Relaxed structures from a DFT study of an adlayer of CO on Si-terminated hexagonal MoSi2(10-11)

They can include metastable forms and reference structures, such as a clean host or a free molecule. Learned potentials proposed many of the starting structures, and made any amorphous part.

A slab (CMo18OSi42), relaxed in rev-vdW-DF2 with the first 27 atoms held:
62
Lattice="10.3614 0 0 -1.1248 10.3002 0 0 0 22.5" pbc="T T F"
Si 4.466 0.665 6
Si 9.451 2.389 6.018
Si 7.545 4.098 6
Si 2.169 5.822 6.018
Si 0.262 7.532 6
Si 5.248 9.255 6.018
Si 1.502 1.751 6.596
Si 4.58 5.184 6.596
Si 7.659 8.617 6.596
Si 7.383 1.099 7.139
Mo 5.476 2.832 7.148
Si 0.1 4.532 7.139
Mo 8.555 6.265 7.148
Si 3.179 7.965 7.139
Mo 1.273 9.699 7.148
Mo 9.818 0.487 7.717
Mo 2.536 3.92 7.717
Mo 5.614 7.354 7.717
Si 3.408 1.566 8.296
Mo 8.417 3.292 8.287
Si 6.487 4.999 8.296
Mo 1.134 6.726 8.287
Si -0.796 8.433 8.296
Mo 4.213 10.159 8.287
Si 0.491 2.657 8.839
Si 3.57 6.09 8.839
Si 6.649 9.524 8.839
Si 1.392 0.369 9.374
Si 6.37 2.101 9.419
Si 4.475 3.804 9.372
Si 9.456 5.525 9.429
Si 7.53 7.242 9.367
Si 2.157 8.964 9.429
Si 8.778 1.467 10.079
Si 1.503 4.906 10.062
Si 4.563 8.348 10.08
Mo 2.349 2.554 10.48
Mo 5.443 5.992 10.477
Mo 8.503 9.403 10.488
Si 4.274 0.83 10.575
Si 7.357 4.264 10.594
Si 0.074 7.701 10.614
Mo 6.702 0.201 11.169
Mo 9.788 3.62 11.159
Mo 2.52 7.045 11.173
Mo 5.264 3.029 11.606
Mo 1.065 9.923 11.611
Mo 8.347 6.481 11.747
Si 3.39 4.686 11.837
Si 6.453 8.164 11.839
Si 0.323 1.28 11.855
Si 7.684 2.389 12.224
Si 0.466 5.782 12.209
Si 3.455 9.291 12.237
Si 8.752 0.05 12.829
Si 3.235 1.736 12.82
Si 6.097 5.097 12.812
Si 4.583 6.939 12.828
Si 9.401 8.728 12.839
Si 1.492 3.446 12.86
C 8.365 6.204 13.754
O 8.477 6.065 14.904

A slab (CMo18OSi42), relaxed in rev-vdW-DF2 with the first 27 atoms held:
62
Lattice="10.3614 0 0 -1.1248 10.3002 0 0 0 22.5" pbc="T T F"
Si 4.466 0.665 6
Si 9.451 2.389 6.018
Si 7.545 4.098 6
Si 2.169 5.822 6.018
Si 0.262 7.532 6
Si 5.248 9.255 6.018
Si 1.502 1.751 6.596
Si 4.58 5.184 6.596
Si 7.659 8.617 6.596
Si 7.383 1.099 7.139
Mo 5.476 2.832 7.148
Si 0.1 4.532 7.139
Mo 8.555 6.265 7.148
Si 3.179 7.965 7.139
Mo 1.273 9.699 7.148
Mo 9.818 0.487 7.717
Mo 2.536 3.92 7.717
Mo 5.614 7.354 7.717
Si 3.408 1.566 8.296
Mo 8.417 3.292 8.287
Si 6.487 4.999 8.296
Mo 1.134 6.726 8.287
Si -0.796 8.433 8.296
Mo 4.213 10.159 8.287
Si 0.491 2.657 8.839
Si 3.57 6.09 8.839
Si 6.649 9.524 8.839
Si 1.39 0.378 9.379
Si 6.365 2.102 9.425
Si 4.465 3.806 9.374
Si 9.43 5.519 9.446
Si 7.555 7.235 9.375
Si 2.167 8.979 9.419
Si 8.786 1.481 10.078
Si 1.485 4.924 10.122
Si 4.573 8.342 10.068
Mo 2.316 2.564 10.502
Mo 5.428 5.993 10.473
Mo 8.504 9.42 10.483
Si 4.271 0.838 10.577
Si 7.35 4.276 10.598
Si 0.073 7.716 10.554
Mo 6.706 0.173 11.147
Mo 2.509 7.079 11.154
Mo 9.783 3.616 11.382
Mo 5.254 3.045 11.611
Mo 8.344 6.486 11.629
Mo 1.07 9.905 11.613
Si 0.314 1.233 11.828
Si 3.445 4.77 11.842
Si 6.482 8.141 11.844
Si 7.574 2.301 12.184
Si 3.474 9.266 12.219
Si 0.431 6.01 12.272
Si 3.287 1.663 12.826
Si 6.258 5.184 12.828
Si 4.574 6.927 12.84
Si 9.387 8.6 12.829
Si 8.778 0.009 12.854
Si 1.707 3.475 12.894
C 9.445 3.771 13.361
O 9.234 3.848 14.504

A slab (C4Mo18O4Si42), relaxed in rev-vdW-DF2 with the first 27 atoms held:
68
Lattice="10.3614 0 0 -1.1248 10.3002 0 0 0 22.5" pbc="T T F"
Si 4.466 0.665 6
Si 9.451 2.389 6.018
Si 7.545 4.098 6
Si 2.169 5.822 6.018
Si 0.262 7.532 6
Si 5.248 9.255 6.018
Si 1.502 1.751 6.596
Si 4.58 5.184 6.596
Si 7.659 8.617 6.596
Si 7.383 1.099 7.139
Mo 5.476 2.832 7.148
Si 0.1 4.532 7.139
Mo 8.555 6.265 7.148
Si 3.179 7.965 7.139
Mo 1.273 9.699 7.148
Mo 9.818 0.487 7.717
Mo 2.536 3.92 7.717
Mo 5.614 7.354 7.717
Si 3.408 1.566 8.296
Mo 8.417 3.292 8.287
Si 6.487 4.999 8.296
Mo 1.134 6.726 8.287
Si -0.796 8.433 8.296
Mo 4.213 10.159 8.287
Si 0.491 2.657 8.839
Si 3.57 6.09 8.839
Si 6.649 9.524 8.839
Si 1.376 0.363 9.367
Si 6.396 2.08 9.415
Si 4.458 3.798 9.364
Si 9.466 5.522 9.413
Si 7.534 7.239 9.357
Si 2.182 8.927 9.415
Si 8.815 1.441 10.037
Si 1.512 4.88 10.039
Si 4.608 8.313 10.048
Si 4.314 0.78 10.515
Mo 5.461 5.954 10.491
Mo 8.54 9.386 10.492
Mo 2.388 2.516 10.555
Si 7.364 4.249 10.568
Si 0.094 7.678 10.573
Mo 6.748 0.169 11.15
Mo 9.779 3.623 11.11
Mo 2.545 7.019 11.166
Mo 5.315 3.014 11.773
Mo 8.376 6.443 11.754
Mo 1.101 9.859 11.76
Si 0.307 1.27 11.884
Si 3.38 4.668 11.853
Si 6.457 8.12 11.881
Si 7.803 2.358 12.172
Si 0.501 5.822 12.208
Si 3.6 9.25 12.207
Si 3.298 1.639 12.733
Si 1.341 3.557 12.779
Si 6.167 5.216 12.808
Si 9.219 8.603 12.82
Si 8.78 0.082 12.858
Si 4.541 6.941 12.865
C 8.498 5.906 13.703
C 1.156 9.375 13.728
C 5.477 2.654 13.755
C 2.231 2.484 14.173
O 8.672 5.637 14.821
O 5.613 2.454 14.892
O 1.321 9.146 14.857
O 2.148 2.367 15.354

A slab (C4Mo18O4Si42), relaxed in rev-vdW-DF2 with the first 27 atoms held:
68
Lattice="10.3614 0 0 -1.1248 10.3002 0 0 0 22.5" pbc="T T F"
Si 4.466 0.665 6
Si 9.451 2.389 6.018
Si 7.545 4.098 6
Si 2.169 5.822 6.018
Si 0.262 7.532 6
Si 5.248 9.255 6.018
Si 1.502 1.751 6.596
Si 4.58 5.184 6.596
Si 7.659 8.617 6.596
Si 7.383 1.099 7.139
Mo 5.476 2.832 7.148
Si 0.1 4.532 7.139
Mo 8.555 6.265 7.148
Si 3.179 7.965 7.139
Mo 1.273 9.699 7.148
Mo 9.818 0.487 7.717
Mo 2.536 3.92 7.717
Mo 5.614 7.354 7.717
Si 3.408 1.566 8.296
Mo 8.417 3.292 8.287
Si 6.487 4.999 8.296
Mo 1.134 6.726 8.287
Si -0.796 8.433 8.296
Mo 4.213 10.159 8.287
Si 0.491 2.657 8.839
Si 3.57 6.09 8.839
Si 6.649 9.524 8.839
Si 1.376 0.363 9.367
Si 6.397 2.08 9.415
Si 4.458 3.797 9.364
Si 9.466 5.522 9.413
Si 7.534 7.239 9.357
Si 2.181 8.927 9.415
Si 8.815 1.442 10.037
Si 1.512 4.88 10.039
Si 4.607 8.313 10.047
Si 4.314 0.78 10.515
Mo 5.461 5.954 10.492
Mo 8.54 9.387 10.492
Mo 2.388 2.515 10.555
Si 7.365 4.25 10.568
Si 0.094 7.678 10.572
Mo 6.748 0.169 11.15
Mo 9.779 3.623 11.111
Mo 2.545 7.019 11.166
Mo 5.315 3.014 11.772
Mo 8.376 6.446 11.755
Mo 1.102 9.858 11.76
Si 0.308 1.269 11.885
Si 3.38 4.668 11.853
Si 6.455 8.12 11.88
Si 7.803 2.359 12.173
Si 0.499 5.82 12.209
Si 3.602 9.25 12.206
Si 3.298 1.637 12.733
Si 1.342 3.556 12.778
Si 6.169 5.216 12.808
Si 9.221 8.608 12.818
Si 8.778 0.083 12.857
Si 4.541 6.94 12.866
C 8.494 5.943 13.713
C 1.165 9.356 13.723
C 5.476 2.656 13.755
C 2.233 2.484 14.173
O 8.663 5.694 14.836
O 1.333 9.114 14.848
O 5.61 2.458 14.892
O 2.15 2.367 15.354

A slab (C4Mo18O4Si42), relaxed in rev-vdW-DF2 with the first 27 atoms held:
68
Lattice="10.3614 0 0 -1.1248 10.3002 0 0 0 22.5" pbc="T T F"
Si 4.466 0.665 6
Si 9.451 2.389 6.018
Si 7.545 4.098 6
Si 2.169 5.822 6.018
Si 0.262 7.532 6
Si 5.248 9.255 6.018
Si 1.502 1.751 6.596
Si 4.58 5.184 6.596
Si 7.659 8.617 6.596
Si 7.383 1.099 7.139
Mo 5.476 2.832 7.148
Si 0.1 4.532 7.139
Mo 8.555 6.265 7.148
Si 3.179 7.965 7.139
Mo 1.273 9.699 7.148
Mo 9.818 0.487 7.717
Mo 2.536 3.92 7.717
Mo 5.614 7.354 7.717
Si 3.408 1.566 8.296
Mo 8.417 3.292 8.287
Si 6.487 4.999 8.296
Mo 1.134 6.726 8.287
Si -0.796 8.433 8.296
Mo 4.213 10.159 8.287
Si 0.491 2.657 8.839
Si 3.57 6.09 8.839
Si 6.649 9.524 8.839
Si 1.383 0.363 9.348
Si 4.457 3.799 9.35
Si 6.383 2.078 9.422
Si 9.459 5.517 9.419
Si 7.536 7.239 9.358
Si 2.186 8.946 9.417
Si 8.804 1.443 10.047
Si 1.525 4.878 10.037
Si 4.605 8.316 10.043
Mo 2.39 2.517 10.487
Mo 5.461 5.954 10.495
Mo 8.551 9.397 10.493
Si 4.306 0.814 10.582
Si 7.369 4.255 10.59
Si 0.087 7.681 10.578
Mo 9.827 3.595 11.121
Mo 6.765 0.164 11.177
Mo 2.53 7.044 11.15
Mo 5.267 3.024 11.745
Si 0.315 1.264 11.794
Mo 8.375 6.448 11.752
Mo 1.087 9.88 11.759
Si 3.381 4.709 11.874
Si 6.438 8.091 11.877
Si 7.701 2.388 12.219
Si 0.514 5.811 12.189
Si 3.597 9.243 12.2
Si 3.054 1.749 12.812
Si 1.479 3.514 12.825
Si 6.139 5.191 12.827
Si 9.235 8.612 12.838
Si 4.528 6.943 12.874
Si 7.566 10.288 12.889
C 5.312 2.544 13.715
C 8.507 5.926 13.709
C 1.205 9.405 13.73
C 8.563 1.87 13.875
O 5.464 2.321 14.847
O 8.688 5.666 14.827
O 1.384 9.169 14.854
O 8.832 2.192 14.979

A slab (C4Mo18O4Si42), relaxed in rev-vdW-DF2 with the first 27 atoms held:
68
Lattice="10.3614 0 0 -1.1248 10.3002 0 0 0 22.5" pbc="T T F"
Si 4.466 0.665 6
Si 9.451 2.389 6.018
Si 7.545 4.098 6
Si 2.169 5.822 6.018
Si 0.262 7.532 6
Si 5.248 9.255 6.018
Si 1.502 1.751 6.596
Si 4.58 5.184 6.596
Si 7.659 8.617 6.596
Si 7.383 1.099 7.139
Mo 5.476 2.832 7.148
Si 0.1 4.532 7.139
Mo 8.555 6.265 7.148
Si 3.179 7.965 7.139
Mo 1.273 9.699 7.148
Mo 9.818 0.487 7.717
Mo 2.536 3.92 7.717
Mo 5.614 7.354 7.717
Si 3.408 1.566 8.296
Mo 8.417 3.292 8.287
Si 6.487 4.999 8.296
Mo 1.134 6.726 8.287
Si -0.796 8.433 8.296
Mo 4.213 10.159 8.287
Si 0.491 2.657 8.839
Si 3.57 6.09 8.839
Si 6.649 9.524 8.839
Si 1.385 0.375 9.358
Si 6.385 2.071 9.419
Si 4.458 3.795 9.36
Si 9.467 5.516 9.415
Si 7.53 7.232 9.363
Si 2.183 8.951 9.419
Si 8.808 1.441 10.037
Si 1.524 4.882 10.025
Si 4.601 8.317 10.045
Mo 2.383 2.526 10.492
Mo 5.44 5.944 10.541
Mo 8.547 9.387 10.489
Si 4.298 0.818 10.587
Si 7.368 4.236 10.568
Si 0.093 7.682 10.579
Mo 6.748 0.159 11.148
Mo 9.813 3.592 11.124
Mo 2.518 7.052 11.1
Mo 5.305 2.986 11.746
Mo 8.419 6.438 11.751
Mo 1.094 9.889 11.756
Si 0.282 1.236 11.887
Si 6.536 8.14 11.88
Si 3.373 4.687 11.951
Si 7.807 2.365 12.18
Si 0.562 5.777 12.169
Si 3.585 9.244 12.202
Si 3.08 1.775 12.832
Si 1.381 3.466 12.837
Si 6.304 5.153 12.793
Si 4.575 6.983 12.815
Si 9.236 8.629 12.82
Si 8.744 0.073 12.878
C 5.441 2.503 13.711
C 8.63 5.925 13.698
C 1.222 9.355 13.709
C 3.702 5.439 13.841
O 5.62 2.256 14.833
O 8.818 5.665 14.815
O 1.401 9.082 14.825
O 3.408 5.248 14.964

A slab (C6Mo18O6Si42), relaxed in rev-vdW-DF2 with the first 27 atoms held:
72
Lattice="10.3614 0 0 -1.1248 10.3002 0 0 0 22.5" pbc="T T F"
Si 4.466 0.665 6
Si 9.451 2.389 6.018
Si 7.545 4.098 6
Si 2.169 5.822 6.018
Si 0.262 7.532 6
Si 5.248 9.255 6.018
Si 1.502 1.751 6.596
Si 4.58 5.184 6.596
Si 7.659 8.617 6.596
Si 7.383 1.099 7.139
Mo 5.476 2.832 7.148
Si 0.1 4.532 7.139
Mo 8.555 6.265 7.148
Si 3.179 7.965 7.139
Mo 1.273 9.699 7.148
Mo 9.818 0.487 7.717
Mo 2.536 3.92 7.717
Mo 5.614 7.354 7.717
Si 3.408 1.566 8.296
Mo 8.417 3.292 8.287
Si 6.487 4.999 8.296
Mo 1.134 6.726 8.287
Si -0.796 8.433 8.296
Mo 4.213 10.159 8.287
Si 0.491 2.657 8.839
Si 3.57 6.09 8.839
Si 6.649 9.524 8.839
Si 1.373 0.365 9.378
Si 6.398 2.078 9.404
Si 4.452 3.798 9.378
Si 9.477 5.511 9.404
Si 7.53 7.232 9.378
Si 2.194 8.945 9.404
Si 8.81 1.429 10.026
Si 1.527 4.862 10.026
Si 4.606 8.296 10.026
Si 4.322 0.79 10.504
Si 7.401 4.223 10.504
Si 0.118 7.657 10.504
Mo 2.397 2.506 10.556
Mo 5.476 5.939 10.555
Mo 8.555 9.373 10.556
Mo 6.727 0.165 11.107
Mo 9.806 3.599 11.108
Mo 2.523 7.032 11.107
Mo 5.339 3 11.784
Mo 8.418 6.433 11.784
Mo 1.135 9.867 11.784
Si 0.302 1.24 11.878
Si 3.38 4.674 11.875
Si 6.46 8.106 11.877
Si 7.816 2.371 12.185
Si 0.534 5.805 12.185
Si 3.612 9.238 12.185
Si 3.312 1.662 12.741
Si 6.39 5.096 12.741
Si -0.892 8.529 12.742
Si 8.638 0.115 12.789
Si 1.356 3.547 12.789
Si 4.435 6.981 12.789
C 5.497 2.563 13.745
C 8.578 5.984 13.741
C 1.297 9.419 13.742
C 2.261 2.508 14.187
C 5.331 5.932 14.186
C 8.412 9.37 14.187
O 5.643 2.333 14.874
O 8.726 5.748 14.87
O 1.445 9.184 14.87
O 2.2 2.411 15.371
O 5.258 5.822 15.369
O 8.344 9.265 15.37

A slab (C6Mo18O6Si42), relaxed in rev-vdW-DF2 with the first 27 atoms held:
72
Lattice="10.3614 0 0 -1.1248 10.3002 0 0 0 22.5" pbc="T T F"
Si 4.466 0.665 6
Si 9.451 2.389 6.018
Si 7.545 4.098 6
Si 2.169 5.822 6.018
Si 0.262 7.532 6
Si 5.248 9.255 6.018
Si 1.502 1.751 6.596
Si 4.58 5.184 6.596
Si 7.659 8.617 6.596
Si 7.383 1.099 7.139
Mo 5.476 2.832 7.148
Si 0.1 4.532 7.139
Mo 8.555 6.265 7.148
Si 3.179 7.965 7.139
Mo 1.273 9.699 7.148
Mo 9.818 0.487 7.717
Mo 2.536 3.92 7.717
Mo 5.614 7.354 7.717
Si 3.408 1.566 8.296
Mo 8.417 3.292 8.287
Si 6.487 4.999 8.296
Mo 1.134 6.726 8.287
Si -0.796 8.433 8.296
Mo 4.213 10.159 8.287
Si 0.491 2.657 8.839
Si 3.57 6.09 8.839
Si 6.649 9.524 8.839
Si 1.384 0.358 9.372
Si 6.393 2.104 9.4
Si 4.452 3.8 9.368
Si 9.463 5.505 9.394
Si 7.524 7.23 9.373
Si 2.177 8.923 9.414
Si 8.793 1.425 10.006
Si 1.522 4.868 10.02
Si 4.599 8.319 10.084
Si 4.303 0.767 10.501
Mo 5.434 5.954 10.511
Si 0.119 7.663 10.533
Mo 2.399 2.503 10.565
Si 7.37 4.253 10.554
Mo 8.542 9.373 10.559
Mo 6.716 0.211 11.068
Mo 9.795 3.582 11.065
Mo 2.551 6.989 11.363
Si 0.293 1.241 11.842
Mo 5.343 3.012 11.792
Si 3.369 4.599 11.824
Mo 8.397 6.427 11.782
Si 6.563 8.239 11.845
Mo 1.118 9.878 11.805
Si 0.395 5.668 12.135
Si 7.825 2.382 12.179
Si 3.661 9.39 12.315
Si 3.34 1.684 12.736
Si 8.626 0.157 12.793
Si 1.316 3.507 12.796
Si 6.182 5.17 12.817
Si -0.917 8.517 12.756
Si 4.785 7.053 12.858
C 2.236 6.944 13.348
C 5.555 2.541 13.742
C 8.41 5.975 13.752
C 1.124 9.742 13.819
C 2.293 2.537 14.191
C 8.355 9.362 14.178
O 2.048 6.923 14.499
O 5.716 2.287 14.864
O 8.557 5.759 14.885
O 1.176 9.687 14.976
O 2.276 2.483 15.379
O 8.246 9.228 15.356

A slab (C6Mo18O6Si42), relaxed in rev-vdW-DF2 with the first 27 atoms held:
72
Lattice="10.3614 0 0 -1.1248 10.3002 0 0 0 22.5" pbc="T T F"
Si 4.466 0.665 6
Si 9.451 2.389 6.018
Si 7.545 4.098 6
Si 2.169 5.822 6.018
Si 0.262 7.532 6
Si 5.248 9.255 6.018
Si 1.502 1.751 6.596
Si 4.58 5.184 6.596
Si 7.659 8.617 6.596
Si 7.383 1.099 7.139
Mo 5.476 2.832 7.148
Si 0.1 4.532 7.139
Mo 8.555 6.265 7.148
Si 3.179 7.965 7.139
Mo 1.273 9.699 7.148
Mo 9.818 0.487 7.717
Mo 2.536 3.92 7.717
Mo 5.614 7.354 7.717
Si 3.408 1.566 8.296
Mo 8.417 3.292 8.287
Si 6.487 4.999 8.296
Mo 1.134 6.726 8.287
Si -0.796 8.433 8.296
Mo 4.213 10.159 8.287
Si 0.491 2.657 8.839
Si 3.57 6.09 8.839
Si 6.649 9.524 8.839
Si 1.385 0.363 9.347
Si 4.463 3.797 9.347
Si 7.542 7.23 9.347
Si 6.386 2.084 9.419
Si 9.465 5.517 9.419
Si 2.182 8.95 9.419
Si 8.808 1.433 10.027
Si 1.526 4.867 10.027
Si 4.604 8.3 10.027
Mo 2.405 2.522 10.489
Mo 5.484 5.956 10.489
Mo 8.563 9.389 10.489
Si 4.31 0.823 10.592
Si 7.389 4.256 10.592
Si 0.106 7.69 10.592
Mo 6.778 0.156 11.134
Mo 9.857 3.589 11.134
Mo 2.574 7.023 11.134
Si 0.294 1.251 11.78
Mo 5.274 3.029 11.77
Si 3.372 4.684 11.781
Mo 8.353 6.462 11.769
Si 6.451 8.118 11.781
Mo 1.071 9.896 11.769
Si 7.707 2.389 12.225
Si 0.424 5.823 12.226
Si 3.503 9.256 12.226
Si 3.069 1.741 12.836
Si 6.147 5.175 12.836
Si 9.226 8.608 12.836
Si 8.709 0.004 12.863
Si 1.426 3.437 12.863
Si 4.505 6.871 12.863
C 5.333 2.521 13.733
C 8.409 5.954 13.733
C 1.127 9.388 13.733
C 8.555 1.884 13.89
C 1.268 5.313 13.892
C 4.349 8.751 13.891
O 5.498 2.276 14.858
O 8.573 5.71 14.858
O 1.291 9.144 14.859
O 8.848 2.203 14.987
O 1.555 5.63 14.99
O 4.639 9.069 14.989

A slab (C8Mo18O8Si42), relaxed in rev-vdW-DF2 with the first 27 atoms held:
76
Lattice="10.3614 0 0 -1.1248 10.3002 0 0 0 22.5" pbc="T T F"
Si 4.466 0.665 6
Si 9.451 2.389 6.018
Si 7.545 4.098 6
Si 2.169 5.822 6.018
Si 0.262 7.532 6
Si 5.248 9.255 6.018
Si 1.502 1.751 6.596
Si 4.58 5.184 6.596
Si 7.659 8.617 6.596
Si 7.383 1.099 7.139
Mo 5.476 2.832 7.148
Si 0.1 4.532 7.139
Mo 8.555 6.265 7.148
Si 3.179 7.965 7.139
Mo 1.273 9.699 7.148
Mo 9.818 0.487 7.717
Mo 2.536 3.92 7.717
Mo 5.614 7.354 7.717
Si 3.408 1.566 8.296
Mo 8.417 3.292 8.287
Si 6.487 4.999 8.296
Mo 1.134 6.726 8.287
Si -0.796 8.433 8.296
Mo 4.213 10.159 8.287
Si 0.491 2.657 8.839
Si 3.57 6.09 8.839
Si 6.649 9.524 8.839
Si 1.375 0.363 9.381
Si 6.396 2.086 9.401
Si 4.458 3.795 9.378
Si 9.475 5.516 9.404
Si 7.534 7.227 9.377
Si 2.193 8.95 9.403
Si 8.817 1.413 9.998
Si 1.539 4.842 9.996
Si 4.603 8.298 10.022
Si 4.327 0.789 10.506
Si 7.41 4.23 10.523
Si 0.126 7.659 10.516
Mo 2.406 2.496 10.559
Mo 5.477 5.937 10.565
Mo 8.56 9.367 10.555
Mo 6.732 0.168 11.111
Mo 9.825 3.586 11.099
Mo 2.53 7.023 11.089
Mo 5.34 3.007 11.775
Si 3.368 4.683 11.847
Mo 8.412 6.45 11.781
Mo 1.14 9.874 11.792
Si 0.27 1.228 11.858
Si 6.444 8.101 11.866
Si 7.778 2.359 12.216
Si 0.489 5.792 12.215
Si 3.613 9.248 12.2
Si 1.365 3.486 12.749
Si -0.865 8.538 12.747
Si 8.616 0.039 12.773
Si 3.321 1.665 12.754
Si 6.374 5.103 12.758
Si 4.426 6.989 12.794
C 5.401 2.632 13.748
C 8.451 6.114 13.761
C 1.3 9.56 13.772
C 8.437 2.702 13.932
C 1.127 6.111 13.947
C 2.233 2.489 14.188
C 5.273 5.925 14.192
C 8.417 9.338 14.188
O 5.519 2.438 14.89
O 8.561 5.964 14.911
O 1.438 9.394 14.914
O 8.896 2.932 14.966
O 1.572 6.324 14.989
O 2.166 2.411 15.375
O 5.194 5.794 15.374
O 8.343 9.261 15.374

A slab (C8Mo18O8Si42), relaxed in rev-vdW-DF2 with the first 27 atoms held:
76
Lattice="10.3614 0 0 -1.1248 10.3002 0 0 0 22.5" pbc="T T F"
Si 4.466 0.665 6
Si 9.451 2.389 6.018
Si 7.545 4.098 6
Si 2.169 5.822 6.018
Si 0.262 7.532 6
Si 5.248 9.255 6.018
Si 1.502 1.751 6.596
Si 4.58 5.184 6.596
Si 7.659 8.617 6.596
Si 7.383 1.099 7.139
Mo 5.476 2.832 7.148
Si 0.1 4.532 7.139
Mo 8.555 6.265 7.148
Si 3.179 7.965 7.139
Mo 1.273 9.699 7.148
Mo 9.818 0.487 7.717
Mo 2.536 3.92 7.717
Mo 5.614 7.354 7.717
Si 3.408 1.566 8.296
Mo 8.417 3.292 8.287
Si 6.487 4.999 8.296
Mo 1.134 6.726 8.287
Si -0.796 8.433 8.296
Mo 4.213 10.159 8.287
Si 0.491 2.657 8.839
Si 3.57 6.09 8.839
Si 6.649 9.524 8.839
Si 1.378 0.358 9.375
Si 6.378 2.077 9.406
Si 4.457 3.796 9.371
Si 9.475 5.512 9.399
Si 7.531 7.232 9.37
Si 2.182 8.95 9.381
Si 8.809 1.421 10.037
Si 1.513 4.849 10.009
Si 4.601 8.296 10.007
Si 4.321 0.809 10.529
Si 7.406 4.252 10.484
Si 0.11 7.642 10.477
Mo 2.385 2.495 10.569
Mo 5.475 5.944 10.567
Mo 8.547 9.368 10.589
Mo 2.513 7.024 11.047
Mo 9.812 3.578 11.08
Mo 6.733 0.169 11.34
Si 0.354 1.28 11.765
Mo 5.313 3.049 11.794
Mo 8.424 6.41 11.782
Si 6.445 8.031 11.844
Mo 1.149 9.873 11.794
Si 3.361 4.698 11.858
Si 3.488 9.088 12.127
Si 7.755 2.531 12.249
Si 0.554 5.847 12.223
Si 6.401 5.135 12.739
Si 8.811 0.054 12.818
Si 3.276 1.698 12.772
Si 1.354 3.616 12.791
Si 4.385 6.951 12.808
Si -0.786 8.431 12.77
C 6.367 0.093 13.31
C 8.588 5.885 13.721
C 5.299 2.893 13.805
C 1.266 9.635 13.791
C 8.619 1.911 13.869
C 2.172 2.546 14.198
C 5.379 5.994 14.2
C 8.437 9.162 14.198
O 6.174 0.074 14.463
O 8.746 5.616 14.84
O 1.395 9.482 14.935
O 8.943 2.194 14.968
O 5.359 2.84 14.963
O 2.078 2.419 15.378
O 5.376 5.948 15.388
O 8.281 9.016 15.368

A slab (C8Mo18O8Si42), relaxed in rev-vdW-DF2 with the first 27 atoms held:
76
Lattice="10.3614 0 0 -1.1248 10.3002 0 0 0 22.5" pbc="T T F"
Si 4.466 0.665 6
Si 9.451 2.389 6.018
Si 7.545 4.098 6
Si 2.169 5.822 6.018
Si 0.262 7.532 6
Si 5.248 9.255 6.018
Si 1.502 1.751 6.596
Si 4.58 5.184 6.596
Si 7.659 8.617 6.596
Si 7.383 1.099 7.139
Mo 5.476 2.832 7.148
Si 0.1 4.532 7.139
Mo 8.555 6.265 7.148
Si 3.179 7.965 7.139
Mo 1.273 9.699 7.148
Mo 9.818 0.487 7.717
Mo 2.536 3.92 7.717
Mo 5.614 7.354 7.717
Si 3.408 1.566 8.296
Mo 8.417 3.292 8.287
Si 6.487 4.999 8.296
Mo 1.134 6.726 8.287
Si -0.796 8.433 8.296
Mo 4.213 10.159 8.287
Si 0.491 2.657 8.839
Si 3.57 6.09 8.839
Si 6.649 9.524 8.839
Si 1.374 0.352 9.397
Si 6.39 2.082 9.406
Si 4.449 3.801 9.374
Si 9.466 5.521 9.405
Si 7.54 7.235 9.369
Si 2.185 8.959 9.397
Si 8.805 1.422 10.015
Si 1.513 4.877 10.026
Si 4.609 8.28 10.003
Si 4.323 0.793 10.53
Mo 2.386 2.523 10.546
Si 7.401 4.221 10.504
Mo 5.471 5.933 10.55
Si 0.104 7.636 10.55
Mo 8.559 9.372 10.575
Mo 6.733 0.157 11.103
Mo 9.799 3.596 11.109
Mo 2.546 7.05 11.074
Mo 8.38 6.422 11.718
Si 0.27 1.234 11.821
Mo 5.341 3.009 11.772
Si 6.449 8.113 11.839
Mo 1.135 9.921 11.785
Si 3.351 4.686 11.865
Si 7.815 2.345 12.182
Si 3.553 9.225 12.232
Si 0.505 5.828 12.279
Si 3.318 1.745 12.729
Si 6.382 5.096 12.74
Si 4.419 6.914 12.747
Si 8.667 0.087 12.805
Si 1.338 3.555 12.767
Si -0.734 8.369 12.895
C 5.527 2.636 13.742
C 8.414 6.01 13.69
C 0.631 7.037 13.84
C 1.117 9.897 13.796
C 4.163 9.442 13.997
C 2.287 2.612 14.186
C 5.303 5.91 14.18
C 8.405 9.278 14.19
O 8.523 5.784 14.829
O 5.677 2.437 14.878
O 1.13 7.041 14.911
O 4.586 9.652 15.048
O 1.18 9.885 14.957
O 2.267 2.579 15.374
O 5.232 5.831 15.365
O 8.273 9.124 15.364
